Relaxed surfaces of ScZnAu2 (Fm-3m)

Miller indices refer to the conventional cell with roughly a = 6.5 Å. A slab's termination, or an adsorbate's site, needn't be the most stable one. Unless it was free, the lattice is the bulk crystal's, which may come from another functional.

A (110) slab (14 Au, 7 Sc and 7 Zn atoms), relaxed in r2SCAN:
28
Lattice="4.6148 0 0 0 6.5263 0 0 0 28.7443" pbc="T T F"
Au 2.307 1.669 7.424
Au 2.307 4.857 7.424
Sc 0 0 7.458
Zn 0 3.263 7.565
Zn 2.307 0 9.739
Sc 2.307 3.263 9.693
Au 0 1.573 9.787
Au 0 4.953 9.787
Au 2.307 1.656 12.039
Zn 0 3.263 12.037
Au 2.307 4.871 12.039
Sc 0 0 12.101
Zn 2.307 0 14.372
Au 0 1.648 14.372
Sc 2.307 3.263 14.372
Au 0 4.878 14.372
Sc 0 0 16.643
Au 2.307 1.656 16.705
Zn 0 3.263 16.707
Au 2.307 4.871 16.705
Zn 2.307 0 19.005
Au 0 1.573 18.958
Au 0 4.953 18.958
Sc 2.307 3.263 19.051
Zn 0 3.263 21.18
Sc 0 0 21.286
Au 2.307 1.669 21.321
Au 2.307 4.857 21.321

A (111) slab (16 Au, 8 Sc and 8 Zn atoms), relaxed in r2SCAN with the first 14 atoms held:
32
Lattice="4.6148 0 0 0 7.993 0 0 0 29.9718" pbc="T T F"
Au 0 0 12.16
Au 2.307 3.997 12.16
Sc 0 2.664 13.102
Sc 2.307 6.661 13.102
Au 2.307 1.332 14.044
Au 0 5.329 14.044
Zn 0 0 14.986
Zn 2.307 3.997 14.986
Au 0 2.664 15.928
Au 2.307 6.661 15.928
Sc 2.307 1.332 16.87
Sc 0 5.329 16.87
Au 0 0 17.812
Au 2.307 3.997 17.812
Zn 0 2.696 7.749
Au 2.307 1.409 8.356
Au 0 5.272 8.639
Sc 0 0.053 9.277
Sc 2.307 3.949 9.314
Au 2.307 6.691 10.118
Au 0 2.637 10.447
Zn 2.307 1.283 11.212
Zn 0 5.372 11.313
Zn 2.307 6.617 18.659
Zn 0 2.713 18.76
Au 2.307 1.36 19.525
Au 0 5.299 19.854
Sc 0 0.047 20.658
Sc 2.307 3.944 20.695
Au 2.307 6.717 21.333
Au 0 2.587 21.616
Zn 2.307 1.301 22.223

A (331) slab (28 Au, 14 Sc and 14 Zn atoms), relaxed in r2SCAN with the first 22 atoms held:
56
Lattice="9.2295 0 0 2.3074 10.0577 0 0 0 25.3806" pbc="T T F"
Au 2.307 8.999 10.819
Au 6.922 8.999 10.819
Sc 4.615 7.411 11.193
Sc 9.23 7.411 11.193
Au 2.307 5.823 11.567
Au 6.922 5.823 11.567
Zn 4.615 4.235 11.942
Zn 9.23 4.235 11.942
Au 2.307 2.647 12.316
Au 6.922 2.647 12.316
Sc 4.615 1.059 12.69
Sc 9.23 1.059 12.69
Au 4.615 9.528 13.065
Au 9.23 9.528 13.065
Zn 2.307 7.94 13.439
Zn 6.922 7.94 13.439
Au 4.615 6.352 13.813
Au 9.23 6.352 13.813
Sc 2.307 4.764 14.188
Sc 6.922 4.764 14.188
Au 4.615 3.176 14.562
Au 9.23 3.176 14.562
Zn 4.6 3.03 7.748
Au 2.377 1.452 8.111
Au 6.856 1.492 8.1
Sc 6.938 9.966 8.218
Sc 2.295 9.998 8.275
Au 4.611 8.386 8.538
Au 9.232 8.309 8.558
Au 4.616 5.511 8.751
Zn 2.278 6.894 9.018
Zn 6.947 6.899 9.009
Au 9.226 5.321 9.394
Sc 2.436 3.828 9.624
Sc 6.783 3.821 9.639
Au 9.231 2.312 9.801
Au 4.61 2.022 10.218
Zn 7.013 0.513 10.546
Zn 2.213 0.506 10.55
Zn 2.402 1.611 14.83
Zn 6.831 1.605 14.834
Au 9.235 0.095 15.162
Au 6.921 9.863 15.579
Sc 9.368 8.354 15.741
Sc 4.486 8.347 15.757
Au 6.925 6.854 15.986
Zn 4.644 5.281 16.363
Zn 9.205 5.277 16.372
Au 2.307 6.664 16.63
Au 2.311 3.789 16.843
Au 6.92 3.866 16.823
Sc 4.627 2.177 17.106
Sc 9.214 2.209 17.163
Au 6.988 0.626 17.281
Au 2.238 0.665 17.27
Zn 2.322 9.145 17.633

A (211) slab (16 Au, 8 Sc and 8 Zn atoms), relaxed in r2SCAN with the first 16 atoms held:
32
Lattice="4.6148 0 0 0 11.3038 0 0 0 24.2252" pbc="T T F"
Au 2.307 0.942 10.114
Sc 2.307 3.768 10.114
Au 2.307 6.594 10.114
Zn 2.307 9.42 10.114
Sc 0 0 11.447
Au 0 2.826 11.447
Zn 0 5.652 11.447
Au 0 8.478 11.447
Zn 2.307 1.884 12.779
Au 2.307 4.71 12.779
Sc 2.307 7.536 12.779
Au 2.307 10.362 12.779
Au 0 0.942 14.111
Sc 0 3.768 14.111
Au 0 6.594 14.111
Zn 0 9.42 14.111
Au 2.307 2.735 7.591
Zn 2.307 5.578 7.588
Sc 2.307 11.205 7.614
Au 2.307 8.35 7.666
Au 0 4.373 8.011
Zn 0 1.65 8.627
Au 0 10.075 8.597
Sc 0 7.163 8.66
Sc 2.307 0.373 15.565
Zn 2.307 5.886 15.599
Au 2.307 8.764 15.628
Au 2.307 3.163 16.214
Zn 0 1.958 16.637
Au 0 4.801 16.634
Sc 0 7.635 16.611
Au 0 10.49 16.56
